Relaxed structures from a DFT study of the Ge vacancy at the perfect screw dislocation in Ge (Fd-3m)

They can include metastable forms and reference structures, such as a clean host or a free molecule. Learned potentials proposed many of the starting structures, and made any amorphous part.

The defect in the dipole's cell (Ge575), relaxed in r2SCAN:
575
Lattice="21.2816 -19.7002 2.0054 20.7081 19.7002 -2.014 0 0 16.0607" pbc="T T T"
Ge 30.178 10.244 -1.003
Ge 27.849 9.453 -0.779
Ge 13.864 6.915 -0.666
Ge 13.865 9.377 -0.736
Ge 25.54 6.174 -0.576
Ge 16.184 10.214 -0.586
Ge 23.177 10.279 -0.573
Ge 25.485 13.584 -0.608
Ge 18.556 6.14 -0.496
Ge 20.873 6.979 -0.487
Ge 20.857 9.441 -0.528
Ge 16.175 12.676 -0.547
Ge 23.164 12.744 -0.513
Ge 18.491 13.511 -0.468
Ge 18.592 3.68 -0.35
Ge 18.462 15.971 -0.32
Ge 20.768 16.821 -0.302
Ge 14.191 -0.471 0.048
Ge 16.451 0.382 -0.037
Ge 40.773 0.404 0.019
Ge 20.692 19.277 -0.038
Ge 33.527 0.355 0.145
Ge 5.827 0.471 0.09
Ge 30.659 0.229 0.316
Ge 25.776 -3.657 0.392
Ge 14.115 -2.936 0.374
Ge 5.711 2.922 0.378
Ge 36.071 3.647 0.437
Ge 28.11 -2.838 0.518
Ge 33.75 2.804 0.609
Ge 8.044 3.677 0.628
Ge 11.834 -3.874 0.67
Ge 8.046 6.159 0.728
Ge 30.481 -6.923 0.84
Ge 11.826 -6.295 0.75
Ge 31.366 6.956 0.878
Ge 10.36 9.438 0.993
Ge 31.36 9.421 0.953
Ge 9.472 -6.992 1.086
Ge 10.361 6.967 1.081
Ge 32.769 -6.026 1.174
Ge 32.713 -3.485 1.155
Ge 29.054 3.736 1.212
Ge 29.033 6.187 1.174
Ge 12.689 10.237 1.211
Ge 26.682 10.276 1.274
Ge 26.674 12.749 1.345
Ge 7.057 -2.776 1.442
Ge 12.752 2.802 1.4
Ge 15.05 6.111 1.387
Ge 24.369 6.997 1.441
Ge 17.358 9.406 1.437
Ge 24.354 9.461 1.414
Ge 14.999 13.503 1.446
Ge 15.071 3.648 1.544
Ge 22.049 6.163 1.526
Ge 17.371 6.945 1.486
Ge 19.677 10.243 1.48
Ge 19.661 12.703 1.532
Ge 21.976 13.544 1.52
Ge 4.744 -3.645 1.569
Ge 35.071 -2.895 1.616
Ge 26.752 2.887 1.56
Ge 10.751 -0.566 1.679
Ge 19.771 2.858 1.691
Ge 22.082 3.701 1.661
Ge 21.94 16.003 1.675
Ge 26.787 0.42 1.849
Ge 17.55 -0.448 2.03
Ge 24.48 -0.402 1.954
Ge 34.973 -0.441 1.969
Ge 2.271 0.436 1.998
Ge 12.969 0.374 1.963
Ge 19.857 0.403 1.97
Ge 37.297 0.393 2.035
Ge 6.964 -0.341 2.122
Ge 20.025 -16.84 2.293
Ge 22.334 -15.986 2.307
Ge 22.254 -3.691 2.292
Ge 17.599 -2.907 2.275
Ge 24.569 -2.846 2.331
Ge 22.318 -13.526 2.441
Ge 19.965 -6.993 2.439
Ge 22.282 -6.151 2.443
Ge 15.289 -3.752 2.383
Ge 37.256 2.838 2.389
Ge 4.537 3.739 2.391
Ge 17.66 -12.757 2.491
Ge 24.635 -12.683 2.513
Ge 17.653 -10.295 2.536
Ge 24.639 -10.22 2.544
Ge 19.973 -9.454 2.489
Ge 15.302 -6.211 2.526
Ge 15.337 -13.59 2.591
Ge 26.97 -6.914 2.61
Ge 10.621 -2.892 2.617
Ge 12.987 -9.5 2.742
Ge 26.957 -9.374 2.68
Ge 12.988 -7.047 2.745
Ge 29.348 -3.644 2.662
Ge 32.552 3.671 2.699
Ge 29.309 -6.115 2.799
Ge 9.198 3.01 2.763
Ge 32.546 6.13 2.829
Ge 30.19 0.547 2.95
Ge 30.178 10.258 3.016
Ge 9.096 0.599 3.051
Ge 33.958 -6.995 3.184
Ge 8.297 -6.133 3.163
Ge 30.211 2.965 3.197
Ge 11.548 6.122 3.16
Ge 27.869 6.976 3.243
Ge 27.854 9.448 3.249
Ge 8.31 -3.657 3.286
Ge 31.671 -2.857 3.319
Ge 11.551 3.649 3.31
Ge 13.87 6.944 3.349
Ge 13.858 9.413 3.272
Ge 25.541 6.181 3.441
Ge 16.185 10.222 3.428
Ge 23.173 10.271 3.438
Ge 25.48 13.571 3.393
Ge 18.548 6.133 3.517
Ge 20.867 6.974 3.522
Ge 20.853 9.435 3.485
Ge 16.169 12.683 3.466
Ge 23.16 12.733 3.498
Ge 18.486 13.518 3.549
Ge 36.265 -3.738 3.601
Ge 3.535 -2.84 3.638
Ge 16.265 2.825 3.612
Ge 25.569 3.719 3.561
Ge 38.576 -2.906 3.713
Ge 23.258 2.887 3.687
Ge 18.58 3.672 3.659
Ge 18.458 15.979 3.702
Ge 20.764 16.825 3.721
Ge 28.031 -0.345 3.87
Ge 23.341 0.431 3.946
Ge 38.523 -0.45 3.983
Ge 3.364 -0.396 3.998
Ge 21.042 -0.419 3.995
Ge 16.313 0.377 3.984
Ge 40.823 0.402 4.016
Ge 20.678 19.278 4.019
Ge 13.992 -0.485 4.096
Ge 33.99 0.373 4.105
Ge 5.624 0.458 4.072
Ge 23.512 -16.81 4.288
Ge 18.861 -16.02 4.339
Ge 18.772 -3.725 4.297
Ge 21.081 -2.874 4.267
Ge 18.796 -6.184 4.439
Ge 25.766 -3.639 4.405
Ge 14.111 -2.935 4.387
Ge 31.781 -0.577 4.381
Ge 5.705 2.921 4.396
Ge 18.836 -13.56 4.477
Ge 25.806 -13.503 4.523
Ge 21.152 -12.717 4.46
Ge 21.146 -10.255 4.499
Ge 23.465 -9.414 4.536
Ge 16.48 -7.023 4.521
Ge 23.463 -6.951 4.478
Ge 28.087 -2.785 4.512
Ge 36.066 3.651 4.458
Ge 14.169 -12.776 4.646
Ge 16.484 -9.483 4.56
Ge 25.783 -6.107 4.571
Ge 11.777 -3.687 4.646
Ge 33.748 2.806 4.606
Ge 28.128 -12.684 4.693
Ge 14.168 -10.323 4.703
Ge 28.132 -10.227 4.704
Ge 7.986 3.859 4.684
Ge 11.78 -6.167 4.752
Ge 7.999 6.279 4.76
Ge 30.472 -6.983 4.875
Ge 31.358 6.96 4.897
Ge 30.461 -9.443 4.955
Ge 10.364 9.428 5.016
Ge 31.356 9.424 4.968
Ge 9.465 -6.973 5.11
Ge 10.354 6.969 5.093
Ge 32.826 -6.289 5.211
Ge 29.044 6.147 5.226
Ge 32.832 -3.871 5.272
Ge 29.05 3.672 5.308
Ge 12.695 10.204 5.267
Ge 26.668 10.294 5.282
Ge 7.066 -2.818 5.424
Ge 12.764 2.765 5.447
Ge 15.045 6.106 5.403
Ge 24.349 9.461 5.429
Ge 26.66 12.755 5.36
Ge 22.042 6.167 5.537
Ge 17.37 6.941 5.503
Ge 24.36 6.999 5.454
Ge 17.356 9.406 5.453
Ge 19.679 10.242 5.495
Ge 19.662 12.706 5.547
Ge 15.007 13.486 5.478
Ge 21.982 13.546 5.533
Ge 4.748 -3.666 5.571
Ge 35.106 -2.937 5.626
Ge 26.723 2.909 5.586
Ge 15.08 3.634 5.566
Ge 9.061 0.552 5.696
Ge 19.763 2.86 5.699
Ge 22.072 3.708 5.669
Ge 21.946 16.009 5.691
Ge 19.84 0.404 5.947
Ge 26.839 0.457 5.868
Ge 17.551 -0.451 5.99
Ge 35.183 -0.48 6.018
Ge 6.843 -0.39 5.987
Ge 24.521 -0.39 5.983
Ge 12.855 0.33 6.127
Ge 2.271 0.432 6.072
Ge 37.436 0.374 6.059
Ge 20.041 -16.844 6.308
Ge 22.347 -15.995 6.32
Ge 22.256 -3.687 6.31
Ge 17.589 -2.906 6.277
Ge 15.284 -3.755 6.399
Ge 24.568 -2.838 6.353
Ge 37.271 2.82 6.393
Ge 4.533 3.737 6.406
Ge 22.326 -13.534 6.456
Ge 17.661 -12.751 6.509
Ge 24.641 -12.692 6.528
Ge 19.972 -9.451 6.507
Ge 19.965 -6.991 6.458
Ge 15.302 -6.213 6.532
Ge 22.281 -6.147 6.461
Ge 15.343 -13.589 6.615
Ge 17.655 -10.291 6.554
Ge 24.635 -10.233 6.558
Ge 26.953 -6.952 6.618
Ge 29.271 -3.669 6.649
Ge 9.196 2.878 6.632
Ge 12.98 -9.491 6.729
Ge 26.959 -9.417 6.688
Ge 12.979 -7.031 6.71
Ge 32.514 3.636 6.728
Ge 29.277 -6.138 6.807
Ge 10.624 -3.019 6.779
Ge 32.527 6.111 6.84
Ge 31.72 -0.63 6.967
Ge 30.175 10.253 7.032
Ge 10.724 -0.609 7.063
Ge 8.277 -6.13 7.188
Ge 31.622 -3.042 7.2
Ge 11.527 6.113 7.172
Ge 27.841 7.022 7.238
Ge 27.841 9.473 7.25
Ge 33.977 -7.047 7.278
Ge 8.272 -3.659 7.335
Ge 30.192 2.879 7.334
Ge 11.51 3.639 7.295
Ge 13.862 9.38 7.307
Ge 13.863 6.917 7.371
Ge 16.183 10.213 7.449
Ge 25.488 13.577 7.42
Ge 18.559 6.14 7.535
Ge 25.529 6.189 7.455
Ge 20.877 6.978 7.543
Ge 20.858 9.44 7.503
Ge 23.18 10.276 7.457
Ge 16.172 12.675 7.495
Ge 23.164 12.742 7.517
Ge 36.266 -3.756 7.632
Ge 3.554 -2.846 7.647
Ge 16.288 2.833 7.639
Ge 25.545 3.731 7.588
Ge 18.488 13.511 7.569
Ge 38.569 -2.911 7.742
Ge 23.236 2.891 7.697
Ge 18.598 3.681 7.681
Ge 18.45 15.971 7.725
Ge 20.759 16.819 7.737
Ge 23.284 0.434 7.935
Ge 3.495 -0.397 8.03
Ge 20.985 -0.419 7.996
Ge 27.842 -0.398 7.998
Ge 33.827 0.3 7.958
Ge 16.461 0.385 7.992
Ge 20.671 19.274 8.022
Ge 14.198 -0.468 8.078
Ge 38.508 -0.462 8.063
Ge 40.789 0.4 8.066
Ge 5.819 0.468 8.126
Ge 23.508 -16.809 8.317
Ge 18.865 -16.022 8.349
Ge 18.757 -3.722 8.307
Ge 21.062 -2.875 8.275
Ge 30.047 0.564 8.261
Ge 25.75 -3.665 8.419
Ge 14.117 -2.933 8.404
Ge 5.706 2.919 8.412
Ge 18.84 -13.564 8.488
Ge 25.807 -13.504 8.549
Ge 21.153 -12.721 8.472
Ge 21.145 -10.262 8.512
Ge 23.461 -9.422 8.55
Ge 16.468 -7.026 8.537
Ge 23.454 -6.962 8.493
Ge 18.783 -6.184 8.454
Ge 36.06 3.618 8.456
Ge 16.474 -9.487 8.577
Ge 25.772 -6.128 8.583
Ge 28.067 -2.827 8.559
Ge 33.746 2.748 8.585
Ge 14.149 -12.773 8.66
Ge 14.147 -10.304 8.715
Ge 28.124 -10.215 8.749
Ge 11.836 -3.871 8.701
Ge 8.04 3.673 8.662
Ge 28.119 -12.667 8.759
Ge 11.827 -6.291 8.782
Ge 8.042 6.154 8.762
Ge 30.458 -6.978 8.886
Ge 31.357 6.964 8.916
Ge 30.459 -9.442 8.971
Ge 10.356 9.427 9.033
Ge 31.361 9.428 8.986
Ge 9.472 -6.985 9.118
Ge 10.358 6.957 9.117
Ge 32.779 -6.2 9.234
Ge 29.004 6.265 9.231
Ge 32.769 -3.743 9.302
Ge 29 3.844 9.298
Ge 12.684 10.221 9.273
Ge 26.683 10.276 9.314
Ge 12.754 2.804 9.432
Ge 15.051 6.114 9.424
Ge 24.354 9.464 9.449
Ge 26.675 12.749 9.379
Ge 7.058 -2.777 9.473
Ge 17.373 6.944 9.518
Ge 24.369 7.001 9.48
Ge 17.359 9.405 9.471
Ge 19.679 10.242 9.512
Ge 14.992 13.498 9.492
Ge 4.745 -3.649 9.6
Ge 35.078 -2.942 9.642
Ge 26.718 2.914 9.594
Ge 15.074 3.651 9.577
Ge 22.05 6.164 9.561
Ge 19.662 12.702 9.566
Ge 21.977 13.541 9.551
Ge 10.756 -0.563 9.709
Ge 19.774 2.858 9.726
Ge 22.085 3.702 9.701
Ge 21.939 16.001 9.708
Ge 26.634 0.452 9.917
Ge 34.923 -0.5 10.012
Ge 24.378 -0.397 10.001
Ge 2.255 0.431 10.046
Ge 12.975 0.376 9.994
Ge 19.862 0.403 10.011
Ge 17.554 -0.448 10.066
Ge 37.248 0.361 10.07
Ge 6.965 -0.341 10.153
Ge 20.029 -16.843 10.329
Ge 22.334 -15.99 10.341
Ge 22.233 -3.698 10.316
Ge 17.601 -2.907 10.306
Ge 15.291 -3.75 10.414
Ge 24.532 -2.844 10.351
Ge 37.237 2.814 10.416
Ge 4.532 3.736 10.426
Ge 22.318 -13.53 10.474
Ge 17.653 -12.768 10.519
Ge 24.631 -12.69 10.545
Ge 19.966 -9.462 10.519
Ge 19.957 -7 10.469
Ge 22.271 -6.157 10.474
Ge 15.333 -13.611 10.614
Ge 17.648 -10.304 10.566
Ge 24.632 -10.229 10.575
Ge 26.952 -6.931 10.637
Ge 15.303 -6.209 10.557
Ge 10.624 -2.889 10.648
Ge 26.946 -9.387 10.71
Ge 29.304 -3.666 10.681
Ge 32.545 3.621 10.712
Ge 12.987 -9.496 10.774
Ge 12.989 -7.044 10.776
Ge 29.281 -6.132 10.825
Ge 9.198 3.011 10.794
Ge 32.547 6.094 10.843
Ge 30.149 0.532 10.851
Ge 9.098 0.6 11.079
Ge 30.179 10.261 11.05
Ge 8.298 -6.13 11.195
Ge 30.197 2.942 11.203
Ge 11.548 6.121 11.195
Ge 33.954 -7.015 11.282
Ge 8.312 -3.654 11.318
Ge 31.613 -2.911 11.275
Ge 11.551 3.648 11.342
Ge 27.866 6.991 11.315
Ge 13.857 9.413 11.325
Ge 27.853 9.459 11.301
Ge 13.87 6.943 11.389
Ge 25.482 13.569 11.427
Ge 18.55 6.131 11.549
Ge 25.539 6.187 11.484
Ge 20.855 9.433 11.517
Ge 16.185 10.222 11.463
Ge 23.174 10.27 11.472
Ge 16.169 12.683 11.506
Ge 23.162 12.733 11.53
Ge 16.268 2.823 11.644
Ge 25.576 3.725 11.617
Ge 20.868 6.971 11.557
Ge 18.485 13.519 11.581
Ge 36.23 -3.743 11.666
Ge 3.536 -2.845 11.669
Ge 23.263 2.887 11.731
Ge 18.583 3.669 11.693
Ge 18.449 15.981 11.733
Ge 20.758 16.824 11.75
Ge 38.543 -2.907 11.757
Ge 28 -0.333 11.838
Ge 3.368 -0.398 12.032
Ge 16.317 0.375 12.019
Ge 23.335 0.432 12.026
Ge 20.669 19.28 12.043
Ge 13.994 -0.485 12.13
Ge 38.425 -0.454 12.058
Ge 21.038 -0.417 12.053
Ge 33.788 0.294 12.137
Ge 40.757 0.394 12.073
Ge 5.626 0.457 12.104
Ge 23.507 -16.812 12.324
Ge 18.773 -3.726 12.331
Ge 21.082 -2.876 12.303
Ge 18.843 -16.035 12.368
Ge 25.739 -3.638 12.409
Ge 14.114 -2.935 12.419
Ge 31.565 -0.711 12.387
Ge 5.707 2.923 12.428
Ge 18.828 -13.572 12.506
Ge 21.144 -12.725 12.491
Ge 21.141 -10.261 12.529
Ge 23.457 -6.953 12.507
Ge 18.795 -6.188 12.471
Ge 28.04 -2.772 12.517
Ge 36.035 3.622 12.48
Ge 25.804 -13.504 12.556
Ge 16.48 -9.489 12.59
Ge 23.46 -9.418 12.566
Ge 16.479 -7.027 12.552
Ge 25.774 -6.106 12.596
Ge 33.721 2.756 12.634
Ge 14.163 -12.792 12.669
Ge 28.124 -12.685 12.727
Ge 14.165 -10.334 12.731
Ge 28.128 -10.225 12.736
Ge 11.779 -3.685 12.678
Ge 7.987 3.862 12.716
Ge 11.782 -6.166 12.783
Ge 8.001 6.284 12.792
Ge 30.458 -6.977 12.904
Ge 31.37 6.942 12.917
Ge 30.454 -9.439 12.988
Ge 10.363 9.442 13.048
Ge 31.36 9.411 12.993
Ge 9.466 -6.97 13.143
Ge 10.355 6.978 13.125
Ge 32.781 -6.223 13.274
Ge 32.712 -3.777 13.345
Ge 29.071 6.097 13.267
Ge 12.686 10.239 13.305
Ge 26.667 10.297 13.327
Ge 29.12 3.597 13.37
Ge 15.048 6.098 13.434
Ge 26.659 12.759 13.399
Ge 7.069 -2.818 13.454
Ge 12.763 2.763 13.478
Ge 17.37 6.938 13.533
Ge 24.36 6.999 13.495
Ge 17.359 9.403 13.483
Ge 24.349 9.462 13.465
Ge 19.679 10.242 13.524
Ge 15.001 13.503 13.508
Ge 4.751 -3.667 13.602
Ge 26.766 2.891 13.623
Ge 15.079 3.628 13.595
Ge 22.043 6.166 13.574
Ge 19.666 12.705 13.574
Ge 21.984 13.546 13.562
Ge 35.024 -2.937 13.684
Ge 9.065 0.552 13.723
Ge 19.765 2.859 13.736
Ge 22.076 3.705 13.71
Ge 21.95 16.01 13.715
Ge 26.961 0.443 13.935
Ge 17.549 -0.453 14.03
Ge 6.849 -0.389 14.016
Ge 24.597 -0.387 14.04
Ge 19.839 0.402 13.998
Ge 34.912 -0.488 14.135
Ge 2.267 0.434 14.1
Ge 37.247 0.355 14.143
Ge 12.851 0.327 14.158
Ge 20.022 -16.847 14.341
Ge 22.266 -3.682 14.344
Ge 17.593 -2.909 14.313
Ge 22.334 -16 14.353
Ge 15.285 -3.756 14.432
Ge 24.587 -2.84 14.386
Ge 37.232 2.813 14.431
Ge 4.535 3.743 14.436
Ge 22.323 -13.534 14.487
Ge 17.648 -12.763 14.536
Ge 19.969 -9.455 14.537
Ge 19.966 -6.991 14.489
Ge 22.286 -6.147 14.493
Ge 15.33 -13.61 14.64
Ge 24.64 -12.689 14.56
Ge 17.65 -10.298 14.584
Ge 24.64 -10.223 14.588
Ge 26.971 -6.92 14.642
Ge 15.303 -6.216 14.563
Ge 29.287 -3.588 14.607
Ge 26.966 -9.397 14.718
Ge 12.979 -7.035 14.739
Ge 9.199 2.878 14.661
Ge 12.981 -9.497 14.757
Ge 29.294 -6.077 14.826
Ge 10.623 -3.02 14.81
Ge 32.543 3.64 14.758
Ge 32.54 6.11 14.865
Ge 31.483 -2.433 15.063
Ge 10.721 -0.609 15.093
Ge 8.277 -6.13 15.22
Ge 11.528 6.115 15.201
Ge 33.956 -6.996 15.321
Ge 11.51 3.64 15.324
Ge 27.86 6.992 15.266
Ge 8.272 -3.658 15.367
Ge 30.311 2.661 15.353
Ge 25.571 3.711 15.619
Ge 36.246 -3.738 15.668
Ge 3.556 -2.844 15.673
Ge 16.285 2.829 15.667
Ge 23.255 2.886 15.731
Ge 38.556 -2.908 15.77
Ge 3.506 -0.393 16.05
Ge 21.014 -0.418 16.034
Ge 28.157 -0.397 16.036
Ge 23.33 0.426 15.975
Ge 38.48 -0.454 16.07
Ge 23.507 -16.805 16.345
Ge 18.766 -3.72 16.341
Ge 21.078 -2.874 16.311
Ge 18.841 -16.035 16.38
Ge 18.828 -13.571 16.518
Ge 21.146 -12.725 16.501
Ge 21.145 -10.262 16.542
Ge 23.464 -6.956 16.524
Ge 18.788 -6.182 16.485
Ge 25.812 -13.495 16.579
Ge 16.477 -9.485 16.606
Ge 23.465 -9.42 16.58
Ge 16.471 -7.024 16.568
Ge 25.788 -6.122 16.613
Ge 14.157 -12.77 16.687
Ge 14.151 -10.303 16.743
Ge 28.126 -12.652 16.789
Ge 28.136 -10.192 16.777
Ge 30.47 -9.401 16.997
